Relaxed surfaces of MgSiVO4 (Imma)

Miller indices refer to the conventional cell with roughly a = 5.8 Å, b = 5.6 Å, c = 8.2 Å. A slab's termination, or an adsorbate's site, needn't be the most stable one. Unless it was free, the lattice is the bulk crystal's, which may come from another functional.

A (001) slab (12 Mg, 48 O, 12 Si and 12 V atoms), relaxed in r2SCAN with the first 28 atoms held:
84
Lattice="5.6029 0 0 0 11.748 0 0 0 25.9119" pbc="T T F"
O 1.401 1.345 11.385
O 1.401 4.532 11.386
O 1.401 7.219 11.385
O 1.401 10.406 11.386
O 4.202 1.345 11.535
V 0 2.938 11.46
V 2.801 2.938 11.46
O 4.202 4.531 11.536
O 4.202 7.219 11.535
V 0 8.812 11.46
V 2.801 8.812 11.46
O 4.202 10.405 11.536
Si 4.202 0.001 12.499
Si 4.202 5.875 12.499
O 2.856 0.002 13.459
O 5.548 0.002 13.459
Mg 1.401 1.47 13.513
Mg 1.401 4.407 13.513
O 2.856 5.876 13.459
O 5.548 5.876 13.459
Mg 1.401 7.344 13.513
Mg 1.401 10.281 13.513
O 2.856 2.939 13.566
O 5.548 2.939 13.566
O 2.856 8.813 13.566
O 5.548 8.813 13.566
Si 4.202 2.939 14.527
Si 4.202 8.813 14.527
V 2.813 0 7.438
V 5.592 0 7.438
O 4.202 1.24 7.385
O 4.202 4.635 7.383
V 2.813 5.874 7.438
V 5.592 5.874 7.438
O 4.202 7.114 7.385
O 4.202 10.509 7.383
O 1.401 1.528 7.503
O 1.401 4.346 7.502
O 1.401 7.402 7.503
O 1.401 10.22 7.502
Si 1.401 2.937 8.375
Si 1.401 8.811 8.375
O 0.05 2.938 9.349
O 2.752 2.938 9.349
O 0.05 8.812 9.349
O 2.752 8.812 9.349
Mg 4.202 1.489 9.405
Mg 4.202 4.386 9.405
Mg 4.202 7.363 9.405
Mg 4.202 10.26 9.405
O 0.059 0 9.469
O 2.742 0 9.469
O 0.059 5.874 9.469
O 2.742 5.874 9.469
Si 1.401 0.001 10.432
Si 1.401 5.875 10.432
O 4.202 1.589 15.473
O 4.202 4.29 15.473
O 4.202 7.463 15.473
O 4.202 10.164 15.473
V 0.002 0.002 15.571
V 2.799 0.002 15.571
V 0.002 5.876 15.571
V 2.799 5.876 15.571
O 1.401 1.589 15.661
O 1.401 4.289 15.66
O 1.401 7.463 15.661
O 1.401 10.163 15.66
Si 1.401 2.939 16.655
Si 1.401 8.813 16.655
Mg 4.202 1.56 17.535
Mg 4.202 4.319 17.535
Mg 4.202 7.434 17.535
Mg 4.202 10.193 17.535
O 0.047 2.939 17.576
O 2.755 2.939 17.576
O 0.047 8.814 17.576
O 2.755 8.814 17.576
O 0.018 0.002 17.698
O 2.784 0.002 17.698
O 0.018 5.876 17.698
O 2.784 5.876 17.698
Si 1.401 0.002 18.655
Si 1.401 5.876 18.655

A (110) slab (12 Mg, 48 O, 12 Si and 12 V atoms), relaxed in r2SCAN:
84
Lattice="5.7723 0 0 -0.1307 11.546 0 0 0 26.7229" pbc="T T F"
O 4.44 7.109 7.195
O 4.35 10.563 7.198
O 4.607 1.553 7.347
O 4.297 4.576 7.343
V 3.493 2.96 7.413
Mg 4.439 8.836 7.711
Si 4.54 0.21 8.221
Si 4.409 5.913 8.215
O 0.19 0.164 9.161
O 3.155 0.206 9.217
O 0.064 5.923 9.151
O 3.033 5.961 9.229
V 1.601 1.702 9.281
Mg 1.573 4.464 9.322
V 1.527 7.414 9.334
O -0.004 8.886 9.338
Mg 1.583 10.265 9.33
O 3.203 3.114 9.429
O 3.149 8.865 9.364
O 0.145 3.113 9.478
Si 4.576 3.126 10.362
Si 4.468 8.897 10.375
V 0.293 0.283 11.313
Mg 3.164 0.301 11.304
O 4.574 1.772 11.322
O 4.531 4.514 11.275
V 0.222 6.044 11.303
Mg 3.096 6.029 11.306
O 4.507 7.545 11.309
O 4.472 10.278 11.26
O 1.735 1.84 11.4
O 1.689 4.547 11.392
O 1.649 7.626 11.399
O 1.627 10.307 11.369
Si 1.711 3.202 12.35
Si 1.645 8.982 12.358
O 0.374 3.214 13.322
O 3.073 3.211 13.29
O 0.306 8.987 13.322
O 3.01 8.981 13.289
O 0.453 0.357 13.432
O 3.151 0.354 13.401
Mg 4.649 1.784 13.361
V 4.616 4.664 13.364
O 0.385 6.133 13.434
O 3.089 6.127 13.401
Mg 4.584 7.557 13.361
V 4.551 10.45 13.359
Si 1.815 0.366 14.373
Si 1.75 6.131 14.365
O 1.79 1.727 15.322
O 1.746 7.487 15.323
O 1.706 10.567 15.331
O 4.724 1.795 15.4
Mg 0.361 3.267 15.419
V 3.233 3.285 15.409
O 1.768 4.806 15.353
O 4.66 7.569 15.413
Mg 0.299 9.085 15.416
V 3.173 9.07 15.42
O 4.636 10.6 15.448
O 4.695 4.836 15.462
Si 4.699 6.217 16.348
Si 4.721 0.442 16.36
O 3.38 0.455 17.245
O 0.322 0.454 17.294
V 1.924 1.866 17.442
Mg 1.812 4.848 17.392
O 0.246 6.249 17.359
O 3.399 6.227 17.385
V 1.868 7.7 17.388
Mg 1.822 10.65 17.4
O 0.371 3.362 17.506
O 0.362 9.153 17.493
O 3.336 3.403 17.562
O 3.331 9.191 17.571
Si 4.757 3.357 18.502
Si 4.758 9.201 18.507
Mg 4.728 6.278 19.011
V 0.032 0.608 19.31
O 4.691 2.015 19.376
O 4.87 10.538 19.379
O 4.817 4.551 19.525
O 4.727 8.005 19.528

A (011) slab (12 Mg, 48 O, 12 Si and 12 V atoms, net moment 1.3 μB), relaxed in r2SCAN with the first 34 atoms held:
84
Lattice="5.7723 0 0 0.2031 10.1149 0 0 0 28.4438" pbc="T T F"
Mg 0.167 1.606 11.908
V 3.053 1.606 11.908
Mg 1.661 4.135 11.908
V 0.268 6.664 11.908
Mg 3.155 6.664 11.908
Mg 4.648 9.193 11.908
O 1.616 0.605 13.107
O 4.524 0.737 13.14
O 0.169 3.31 13.08
O 3.237 3.349 13.107
O 4.604 5.662 13.107
O 1.74 5.794 13.14
O 0.452 8.406 13.107
O 3.157 8.368 13.08
Si 4.605 4.1 13.65
Si 1.821 9.158 13.65
V 1.693 2.41 14.222
V 4.681 7.467 14.222
Si 4.554 0.719 14.794
Si 1.769 5.776 14.794
O 0.15 1.471 15.337
O 4.635 4.082 15.304
O 1.77 4.214 15.336
O 3.138 6.528 15.337
O 1.85 9.14 15.304
O 4.758 9.272 15.336
O 3.217 1.509 15.364
O 0.433 6.566 15.364
Mg 1.726 0.684 16.536
V 0.334 3.213 16.536
Mg 3.22 3.213 16.536
Mg 4.714 5.742 16.536
Mg 0.435 8.27 16.536
V 3.321 8.27 16.536
Mg 1.859 7.693 7.402
V 0.089 0.011 7.574
Mg 5.686 4.858 7.683
O 0.179 6.731 8.323
O 1.477 4.027 8.431
O 3.256 6.823 8.423
O 4.643 9.094 8.401
O 0.215 1.708 8.474
O 2.866 1.656 8.477
O 4.321 4.14 8.641
O 1.656 9.206 8.599
Si 1.59 2.501 9.004
Si 4.61 7.54 8.963
V 4.306 0.897 9.426
V 1.732 5.812 9.539
Si 4.473 4.145 10.205
Si 1.704 9.233 10.219
O 4.624 7.526 10.628
O 1.593 2.486 10.685
O 4.49 2.547 10.742
O 0.103 4.925 10.727
O 1.73 7.652 10.736
O 0.341 10.04 10.733
O 3.111 9.995 10.703
O 3.152 4.956 10.82
O 4.642 2.257 17.72
O 0.482 4.934 17.718
O 3.248 4.903 17.704
O 1.887 7.298 17.705
O 0.434 9.98 17.689
O 3.465 10.018 17.672
O 1.767 2.353 17.75
O 4.801 7.404 17.821
Si 4.636 0.66 18.223
Si 1.872 5.713 18.222
V 2.018 9.125 18.942
V 4.586 3.935 19.032
Si 1.786 2.395 19.423
Si 4.826 7.341 19.493
O 4.574 0.622 19.823
O 1.908 5.729 19.823
O 3.11 3.166 19.929
O 1.711 0.851 19.988
O 0.445 3.185 19.992
O 4.875 5.796 20.048
O 0.432 8.143 20.088
O 3.513 8.116 20.068
V 0.421 10.069 20.771
Mg 0.615 4.867 20.931
Mg 2.088 7.22 20.999

A (121) slab (12 Mg, 48 O, 12 Si and 12 V atoms), relaxed in r2SCAN with the first 30 atoms held:
84
Lattice="5.7723 0 0 -2.8499 9.6857 0 0 0 28.5178" pbc="T T F"
Mg 4.714 0.621 11.572
O 1.85 4.195 12.113
O -1.014 4.296 12.205
O -2.333 9.043 12.249
O 0.372 9.023 12.207
Si -1.016 5.927 12.474
Mg 0.435 2.843 12.78
V 3.321 2.843 12.78
V 1.896 7.685 12.78
Si -0.964 9.444 13.086
O 0.353 6.328 13.311
O 1.885 1.39 13.355
O 4.793 1.49 13.447
O 3.42 6.348 13.353
Mg 1.929 5.064 13.988
O -0.934 8.638 14.53
O 0.438 3.78 14.624
O 1.973 8.738 14.622
O 3.505 3.8 14.666
Si 4.822 0.684 14.891
V 1.962 2.443 15.197
V 0.537 7.285 15.197
Mg 3.423 7.285 15.197
Si -0.898 4.201 15.502
O 0.419 1.085 15.727
O 3.486 1.105 15.769
O -0.9 5.832 15.772
O 2.008 5.933 15.864
Mg -0.856 9.507 16.405
O -0.869 3.395 16.946
O 0.203 0.129 7.409
O 3.28 0.138 7.443
O -1.101 4.657 7.484
O 1.704 5.027 7.514
Si 1.718 6.678 7.657
V -1.121 8.868 7.858
Mg 3.127 3.614 7.995
V 0.299 3.716 8.046
Si 4.639 0.548 8.238
O 0.308 7.217 8.443
O 3.154 7.189 8.407
O 4.647 2.201 8.475
O 1.728 2.387 8.688
Mg -1.154 5.885 9.068
O 1.802 9.445 9.717
O 3.178 4.598 9.838
O -1.074 9.56 9.757
O 0.454 4.607 9.862
Si 1.774 1.527 10.06
Mg 0.374 8.086 10.341
V 3.268 8.098 10.348
V 4.687 3.247 10.37
Si 1.838 5.011 10.683
O 3.152 1.88 10.906
O 1.821 6.65 10.913
O 0.433 1.9 10.956
O -1.039 6.736 11.025
O 2.048 3.482 17.049
O -2.349 8.226 17.028
O 0.704 8.248 17.061
Si 2.028 5.116 17.294
V 0.599 2.032 17.639
Mg 3.483 2.034 17.63
V -0.827 6.889 17.616
Si 2.076 8.634 17.883
O 0.679 5.525 18.127
O 3.382 5.561 18.141
O 4.935 0.571 18.203
O 2.084 0.666 18.317
Mg -0.806 4.257 18.857
O 2.079 7.783 19.296
O 3.508 2.946 19.484
O 0.744 2.992 19.543
O -0.742 7.902 19.538
Si -0.719 9.555 19.789
V 5.044 1.602 20.015
Mg 0.731 6.354 19.967
V 3.558 6.423 20.03
Si 2.153 3.443 20.356
O 2.138 5.065 20.536
O -0.837 5.371 20.497
O 3.51 0.215 20.61
O 0.781 0.271 20.624
Mg 2.22 8.795 20.991
